Relaxed surfaces of ZnGeO3 (C2/c)

Miller indices refer to the conventional cell with roughly a = 5.0 Å, b = 8.7 Å, c = 9.8 Å, beta = 102.6°. A slab's termination, or an adsorbate's site, needn't be the most stable one. Unless it was free, the lattice is the bulk crystal's, which may come from another functional.

A (001) slab (8 Ge, 24 O and 8 Zn atoms), relaxed in r2SCAN:
40
Lattice="4.9833 0 0 2.4917 4.3705 0 0 0 31.6382" pbc="T T F"
Zn 3.421 0.974 7.303
O 1.557 0.934 7.577
O 4.333 2.607 7.589
O 6.791 3.697 7.572
Ge 5.897 2.386 8.603
Ge 3.37 3.871 8.612
O 5.2 0.954 9.615
O 2.481 2.549 9.624
O 4.96 3.698 9.754
Zn 3.419 1.03 10.344
Zn 4.779 3.322 11.729
O 3.214 0.671 12.301
O 5.723 1.783 12.429
O 2.989 3.436 12.426
Ge 4.792 0.497 13.43
Ge 2.298 2.008 13.425
O 3.852 1.781 14.424
O 6.594 3.435 14.427
O 1.384 0.681 14.558
Zn 4.795 3.328 15.093
Zn 1.236 1.043 16.546
O 4.648 3.69 17.08
O 4.42 0.935 17.212
O 2.179 2.589 17.214
Ge 3.733 2.363 18.213
Ge 6.223 3.873 18.208
O 3.042 0.934 19.212
O 5.291 2.587 19.21
O 2.817 3.699 19.337
Zn 1.253 1.048 19.909
Zn 2.613 3.34 21.294
O 1.071 0.672 21.885
O 3.55 1.821 22.014
O 5.814 3.416 22.023
Ge 2.661 0.499 23.026
Ge 5.117 1.984 23.035
O 1.698 1.763 24.049
O 4.223 0.673 24.066
O 4.474 3.437 24.061
Zn 2.61 3.397 24.335
